Relaxed surfaces of KO3Ti4N2 (P-6m2)

Miller indices refer to the conventional cell with roughly a = 3.0 Å, c = 13.5 Å. A slab's termination, or an adsorbate's site, needn't be the most stable one. Unless it was free, the lattice is the bulk crystal's, which may come from another functional.

A (0001) slab (2 K, 4 N, 6 O and 8 Ti atoms), relaxed in r2SCAN+rVV10:
20
Lattice="3.0033 0 0 0 5.2019 0 0 0 29.0593" pbc="T T F"
K 0 0.015 7.861
O 1.502 4.349 9.739
O 0 1.719 9.76
Ti 0 3.444 10.814
Ti 1.502 0.883 10.862
N 1.502 2.606 12.004
N 0 5.194 12.015
Ti 0 1.746 13.135
Ti 1.502 4.323 13.131
O 1.502 0.865 14.526
O 0 3.466 14.533
Ti 0 1.722 15.928
Ti 1.502 4.347 15.924
N 1.502 2.593 17.044
N 0 0.005 17.055
Ti 1.502 0.843 18.245
Ti 0 3.484 18.197
O 0 1.748 19.32
O 1.502 4.32 19.299
K 1.502 2.616 21.199

A (10-11) slab (4 K, 8 N, 12 O and 16 Ti atoms), relaxed in r2SCAN+rVV10 with the first 19 atoms held:
40
Lattice="3.0033 0 0 1.5017 13.7476 0 0 0 27.5371" pbc="T T F"
Ti 3.003 7.342 11.508
K 1.502 12.763 11.67
O 1.502 5.808 12.095
O 3.003 10.694 12.154
N 3.003 3.175 12.471
Ti 1.502 9.401 12.788
O 1.502 0.757 12.888
N 3.003 8.112 13.422
Ti 1.502 4.109 13.534
Ti 3.003 1.722 13.957
Ti 1.502 6.85 14.062
K 3.003 12.271 14.224
O 3.003 5.315 14.649
O 1.502 10.202 14.708
N 1.502 2.683 15.025
Ti 3.003 8.909 15.342
O 3.003 0.265 15.442
N 1.502 7.62 15.976
Ti 3.003 3.617 16.088
O 1.502 1.86 7.955
K 3.003 13.071 8.565
Ti 3.003 2.522 8.953
O 1.502 11.07 9.62
N 1.502 3.686 9.905
O 3.003 1.197 10.304
Ti 3.003 9.942 10.372
N 1.502 8.567 10.793
Ti 3.003 4.554 10.985
Ti 1.502 2.202 11.465
Ti 1.502 1.314 16.466
Ti 3.003 6.341 16.605
O 1.502 4.829 17.112
K 1.502 11.69 17.209
O 3.003 9.663 17.32
N 3.003 2.074 17.641
Ti 1.502 8.322 17.823
Ti 1.502 3.217 18.41
N 3.003 7.172 18.636
Ti 1.502 5.818 18.907
O 3.003 4.389 19.361

A (20-21) slab (8 K, 16 N, 24 O and 32 Ti atoms), relaxed in r2SCAN+rVV10 with the first 36 atoms held:
80
Lattice="3.0033 0 0 1.5017 27.1235 0 0 0 28.5345" pbc="T T F"
Ti 1.502 9.946 12.044
Ti 3.003 18.433 11.991
N 3.003 3.718 12.315
Ti 3.003 21.213 12.258
Ti 1.502 16.097 12.637
O 3.003 24.61 12.586
N 3.003 8.722 12.797
O 1.502 1.35 12.958
O 1.502 19.74 12.988
K 3.003 12.938 13.203
Ti 1.502 4.747 13.285
Ti 1.502 23.383 13.339
Ti 1.502 7.526 13.553
N 3.003 17.155 13.61
Ti 3.003 2.411 13.931
O 1.502 10.924 13.88
N 3.003 22.159 14.092
O 3.003 6.053 14.282
O 1.502 14.787 14.252
K 3.003 26.375 14.498
Ti 3.003 9.696 14.633
Ti 1.502 18.184 14.58
Ti 1.502 20.963 14.847
N 1.502 3.468 14.904
Ti 3.003 15.848 15.226
O 1.502 24.361 15.175
N 1.502 8.472 15.386
O 3.003 1.1 15.547
O 3.003 19.49 15.577
K 1.502 12.689 15.792
Ti 3.003 4.498 15.874
Ti 3.003 23.133 15.928
Ti 3.003 7.277 16.142
N 1.502 16.905 16.199
Ti 1.502 2.161 16.52
O 3.003 10.674 16.469
K 3.003 11.602 6.554
O 1.502 2.001 7.929
O 1.502 10.99 8.505
K 3.003 26.634 8.72
Ti 3.003 2.76 8.861
O 1.502 15.596 9.141
Ti 3.003 10.116 9.571
N 1.502 4.002 9.708
K 1.502 13.207 10.039
O 1.502 24.737 10.004
Ti 3.003 16.293 10.114
N 1.502 8.852 10.168
O 3.003 1.567 10.323
Ti 3.003 4.952 10.715
Ti 3.003 23.693 10.88
Ti 3.003 7.767 11.007
N 1.502 17.493 10.992
O 3.003 11.18 11.169
Ti 1.502 2.664 11.401
N 1.502 22.366 11.432
O 3.003 15.033 11.558
O 1.502 6.284 11.754
K 1.502 26.655 11.783
N 1.502 21.899 16.657
O 1.502 5.814 16.768
O 3.003 14.573 16.855
Ti 1.502 9.407 17.13
Ti 3.003 17.936 17.174
Ti 3.003 20.691 17.421
K 1.502 26.057 17.53
N 3.003 3.099 17.574
Ti 1.502 15.664 17.735
O 3.003 24.055 17.822
N 3.003 8.325 18.06
O 1.502 19.237 18.074
Ti 1.502 4.328 18.212
Ti 1.502 22.767 18.44
Ti 1.502 6.99 18.455
N 3.003 16.531 18.859
O 3.003 5.6 19.04
N 3.003 21.705 19.367
Ti 1.502 17.757 19.505
Ti 1.502 20.387 19.766
O 3.003 19.001 20.352

A (10-12) slab (5 K, 10 N, 15 O and 20 Ti atoms), relaxed in r2SCAN+rVV10 with the first 25 atoms held:
50
Lattice="3.0033 0 0 0 14.4669 0 0 0 30.2332" pbc="T T F"
N 1.502 7.709 12.031
Ti 0 6.354 12.438
O 1.502 14.095 12.634
N 0 2.082 12.65
O 1.502 4.739 12.745
K 1.502 11.661 13.554
O 0 9.539 13.665
Ti 0 0.389 13.856
Ti 1.502 2.813 13.861
Ti 1.502 8.154 14.061
N 0 6.773 14.458
Ti 1.502 5.419 14.865
N 1.502 1.147 15.077
O 0 13.16 15.061
O 0 3.804 15.172
K 0 10.726 15.981
O 1.502 8.603 16.092
Ti 0 1.878 16.288
Ti 1.502 13.921 16.283
Ti 0 7.219 16.488
N 1.502 5.838 16.885
Ti 0 4.483 17.292
N 0 0.212 17.504
O 1.502 12.225 17.488
O 1.502 2.869 17.599
K 1.502 0.018 6.283
O 1.502 1.794 7.916
Ti 0 2.128 9.106
O 0 0.61 10.199
N 1.502 3.062 10.247
K 0 12.498 10.526
O 1.502 10.351 11.258
Ti 1.502 1.288 11.5
Ti 0 3.72 11.451
Ti 0 9.131 11.786
O 0 7.657 18.506
Ti 1.502 0.979 18.671
Ti 0 13.068 18.655
Ti 1.502 6.324 18.886
N 0 4.937 19.28
Ti 1.502 3.575 19.688
O 0 1.995 19.913
K 1.502 9.236 19.943
N 1.502 13.672 19.949
Ti 0 0.19 20.919
O 1.502 6.749 20.901
Ti 0 5.4 21.195
Ti 0 2.688 21.845
N 1.502 4.09 21.806
O 1.502 1.203 22.034

A (10-12) slab (8 K, 16 N, 24 O and 32 Ti atoms), relaxed in r2SCAN+rVV10 with the first 26 atoms held:
80
Lattice="3.0033 0 0 0 14.4669 0 0 0 37.5142" pbc="T T F"
K 0 10.726 15.981
O 1.502 8.603 16.092
Ti 0 1.878 16.288
Ti 1.502 13.921 16.283
Ti 0 7.219 16.488
N 1.502 5.838 16.885
Ti 0 4.483 17.292
N 0 0.212 17.504
O 1.502 12.225 17.488
O 1.502 2.869 17.599
K 1.502 9.791 18.408
O 0 7.668 18.519
Ti 1.502 0.943 18.715
Ti 0 12.986 18.71
Ti 1.502 6.284 18.915
N 0 4.903 19.312
Ti 1.502 3.548 19.719
O 0 11.29 19.915
N 1.502 13.743 19.931
O 0 1.934 20.026
K 0 8.855 20.835
O 1.502 6.733 20.946
Ti 0 0.008 21.142
Ti 1.502 12.05 21.137
Ti 0 5.349 21.342
N 1.502 3.968 21.739
K 1.502 0.107 6.269
O 1.502 1.872 7.917
Ti 0 2.189 9.112
O 0 0.655 10.178
N 1.502 3.109 10.265
K 0 12.517 10.433
O 1.502 10.361 11.224
Ti 1.502 1.317 11.489
Ti 0 3.736 11.494
Ti 0 9.145 11.78
N 1.502 7.713 11.965
Ti 0 6.417 12.46
O 1.502 14.082 12.573
N 0 2.082 12.677
O 1.502 4.745 12.79
K 1.502 11.747 13.423
O 0 9.56 13.642
Ti 0 0.374 13.828
Ti 1.502 2.826 13.829
Ti 1.502 8.123 14.098
N 0 6.759 14.472
Ti 1.502 5.435 14.842
O 0 13.173 15.05
N 1.502 1.155 15.06
O 0 3.804 15.175
Ti 0 2.62 22.146
N 0 12.802 22.35
O 1.502 1.014 22.437
O 1.502 10.341 22.377
O 0 5.78 23.321
Ti 1.502 13.577 23.524
K 1.502 7.822 23.633
Ti 0 11.114 23.556
Ti 1.502 4.474 23.757
N 0 3.094 24.14
Ti 1.502 1.742 24.524
O 0 0.138 24.819
N 1.502 11.932 24.753
O 0 9.504 24.873
O 1.502 4.97 25.758
Ti 0 12.721 25.939
Ti 1.502 10.368 25.996
Ti 0 3.614 26.122
N 1.502 2.223 26.514
Ti 0 0.861 26.935
O 1.502 13.758 27.167
N 0 10.983 27.266
K 0 6.478 27.356
O 0 4.036 28.143
Ti 1.502 11.98 28.208
Ti 1.502 2.69 28.436
Ti 1.502 0.007 29.099
N 0 1.4 29.055
O 0 12.994 29.32

A (20-23) slab (9 K, 18 N, 27 O and 36 Ti atoms), relaxed in r2SCAN+rVV10 with the first 50 atoms held:
90
Lattice="3.0033 0 0 1.5017 28.1035 0 0 0 30.2216" pbc="T T F"
Ti 3.003 6.862 12.002
Ti 1.502 23.209 12.214
O 1.502 5.281 12.447
Ti 1.502 17.871 12.476
N 3.003 2.625 12.582
K 1.502 12.246 12.655
Ti 3.003 15.456 12.68
N 3.003 21.868 12.728
O 1.502 0.179 12.777
O 3.003 10.141 12.949
Ti 1.502 20.553 13.251
Ti 1.502 8.796 13.463
Ti 1.502 3.458 13.725
O 3.003 18.971 13.696
N 1.502 16.316 13.831
Ti 3.003 1.043 13.929
K 3.003 25.937 13.904
N 3.003 7.455 13.978
O 3.003 13.87 14.027
O 1.502 23.832 14.199
Ti 1.502 6.14 14.5
Ti 3.003 22.487 14.712
O 3.003 4.559 14.946
Ti 3.003 17.149 14.974
N 1.502 1.903 15.081
K 3.003 11.524 15.154
Ti 1.502 14.733 15.179
N 1.502 21.146 15.227
O 1.502 27.561 15.276
O 1.502 9.419 15.448
Ti 3.003 19.831 15.75
Ti 3.003 8.074 15.962
Ti 3.003 2.736 16.224
O 1.502 18.249 16.195
N 3.003 15.594 16.33
Ti 1.502 0.321 16.428
K 1.502 25.215 16.403
N 1.502 6.733 16.476
O 1.502 13.148 16.525
O 3.003 23.11 16.697
Ti 3.003 5.418 16.999
Ti 1.502 21.765 17.211
O 1.502 3.836 17.444
Ti 1.502 16.427 17.473
N 3.003 1.181 17.579
K 1.502 10.802 17.652
Ti 3.003 14.011 17.677
N 3.003 20.423 17.726
O 3.003 26.838 17.775
O 3.003 8.697 17.947
K 1.502 0.01 6.421
O 1.502 1.928 7.887
Ti 3.003 2.363 9.045
O 3.003 15.468 9.193
K 3.003 12.873 9.605
N 1.502 3.393 10.1
Ti 1.502 16.032 10.242
O 3.003 0.945 10.265
O 1.502 10.754 10.466
K 1.502 26.502 10.786
Ti 3.003 9.557 11.099
Ti 3.003 4.149 11.244
N 3.003 17.098 11.311
N 1.502 8.144 11.397
Ti 1.502 1.734 11.503
O 1.502 14.562 11.456
O 3.003 24.383 11.613
Ti 1.502 19.091 18.236
Ti 1.502 7.439 18.479
O 3.003 17.535 18.601
Ti 1.502 2.049 18.679
N 3.003 6.056 18.943
N 1.502 14.712 18.887
Ti 1.502 27.812 18.887
O 1.502 22.332 19.256
K 3.003 24.367 19.314
Ti 1.502 4.722 19.461
Ti 3.003 20.949 19.63
Ti 3.003 15.802 19.741
O 3.003 3.165 19.83
N 1.502 0.394 20.115
N 1.502 19.727 20.332
O 1.502 7.922 20.412
Ti 3.003 18.353 20.479
Ti 3.003 6.66 20.821
O 1.502 16.883 20.795
Ti 3.003 1.457 20.993
N 1.502 5.395 21.541
Ti 3.003 4.014 21.695
O 1.502 2.557 22.02

A (10-10) slab (4 K, 8 N, 12 O and 16 Ti atoms), relaxed in r2SCAN+rVV10 with the first 16 atoms held:
40
Lattice="3.0033 0 0 0 13.4993 0 0 0 27.6978" pbc="T T F"
Ti 1.502 3.09 12.115
O 1.502 6.75 12.115
Ti 1.502 10.409 12.115
K 0 0 12.982
N 0 4.236 12.982
N 0 9.263 12.982
O 1.502 1.94 13.849
Ti 1.502 5.354 13.849
Ti 1.502 8.146 13.849
O 1.502 11.559 13.849
Ti 0 3.09 14.716
O 0 6.75 14.716
Ti 0 10.409 14.716
K 1.502 0 15.583
N 1.502 4.236 15.583
N 1.502 9.263 15.583
K 0 0 7.423
O 1.502 1.99 8.667
O 1.502 11.51 8.667
Ti 0 2.971 9.609
Ti 0 10.528 9.609
K 1.502 0 10.283
N 1.502 4.246 10.291
N 1.502 9.253 10.291
O 0 1.913 11.21
Ti 0 5.291 11.227
Ti 0 8.209 11.227
O 0 11.587 11.21
Ti 0 5.365 16.446
Ti 0 8.134 16.446
O 0 1.982 16.467
O 0 11.517 16.467
Ti 1.502 3.16 17.236
O 1.502 6.75 17.221
Ti 1.502 10.339 17.236
N 0 4.142 18.267
N 0 9.358 18.267
Ti 1.502 5.425 18.791
Ti 1.502 8.075 18.791
O 0 6.75 19.509

A (21-30) slab (11 K, 22 N, 33 O and 44 Ti atoms), relaxed in r2SCAN+rVV10 with the first 46 atoms held:
110
Lattice="7.9461 0 0 0 13.4993 0 0 0 27.0292" pbc="T T F"
Ti 2.838 3.09 11.385
O 2.838 6.75 11.385
Ti 2.838 10.409 11.385
K 4.541 0 11.712
N 4.541 4.236 11.712
N 4.541 9.263 11.712
O 6.243 1.94 12.04
Ti 6.243 5.354 12.04
Ti 6.243 8.146 12.04
O 6.243 11.559 12.04
Ti 0 3.09 12.368
O 0 6.75 12.368
Ti 0 10.409 12.368
K 1.703 0 12.695
N 1.703 4.236 12.695
N 1.703 9.263 12.695
O 3.405 1.94 13.023
Ti 3.405 5.354 13.023
Ti 3.405 8.146 13.023
O 3.405 11.559 13.023
Ti 5.108 3.09 13.351
O 5.108 6.75 13.351
Ti 5.108 10.409 13.351
K 6.811 0 13.678
N 6.811 4.236 13.678
N 6.811 9.263 13.678
O 0.568 1.94 14.006
Ti 0.568 5.354 14.006
Ti 0.568 8.146 14.006
O 0.568 11.559 14.006
Ti 2.27 3.09 14.334
O 2.27 6.75 14.334
Ti 2.27 10.409 14.334
K 3.973 0 14.661
N 3.973 4.236 14.661
N 3.973 9.263 14.661
O 5.676 1.94 14.989
Ti 5.676 5.354 14.989
Ti 5.676 8.146 14.989
O 5.676 11.559 14.989
Ti 7.378 3.09 15.317
O 7.378 6.75 15.317
Ti 7.378 10.409 15.317
K 1.135 0 15.645
N 1.135 4.236 15.645
N 1.135 9.263 15.645
K 0.669 0 6.881
O 1.808 2.122 8.064
O 1.808 11.378 8.064
K 5.326 0 8.235
Ti 3.348 3.156 8.684
Ti 3.348 10.344 8.684
N 5.021 4.301 8.775
N 5.021 9.198 8.775
O 6.945 1.931 9.105
O 6.945 11.568 9.105
Ti 6.598 5.367 9.275
Ti 6.598 8.133 9.275
Ti 0.608 2.935 9.426
Ti 0.608 10.564 9.426
K 2.293 0 9.522
N 2.242 4.297 9.706
O 0.293 6.75 9.669
N 2.242 9.203 9.706
O 4.019 1.899 9.972
O 4.019 11.601 9.972
Ti 3.949 5.349 10.153
Ti 3.949 8.151 10.153
Ti 5.755 3.041 10.325
Ti 5.755 10.458 10.325
O 5.65 6.75 10.528
K 7.38 0 10.67
N 7.401 4.201 10.726
N 7.401 9.298 10.726
Ti 1.107 5.353 10.942
Ti 1.107 8.147 10.942
O 1.167 1.933 11.029
O 1.167 11.567 11.029
Ti 2.817 5.362 15.952
Ti 2.817 8.137 15.952
O 2.871 1.882 16.075
O 2.871 11.617 16.075
O 4.493 6.75 16.215
Ti 4.517 3.062 16.392
Ti 4.517 10.437 16.392
N 6.218 4.238 16.611
N 6.218 9.261 16.611
K 6.301 0 16.851
O 0.064 1.948 16.958
Ti 7.866 5.391 17.017
Ti 7.866 8.108 17.017
O 0.064 11.551 16.958
Ti 1.714 3.149 17.148
Ti 1.714 10.35 17.148
O 1.636 6.75 17.234
N 3.416 4.162 17.684
N 3.416 9.337 17.684
Ti 4.963 5.445 17.776
Ti 4.963 8.055 17.776
Ti 6.898 3.057 18.043
O 6.639 6.75 17.95
Ti 6.898 10.442 18.043
O 5.33 2.019 18.054
O 5.33 11.48 18.054
K 3.665 0 18.489
N 0.607 4.18 18.588
Ti 2.204 5.336 18.614
Ti 2.204 8.163 18.614
N 0.607 9.319 18.588
O 3.779 6.75 18.917
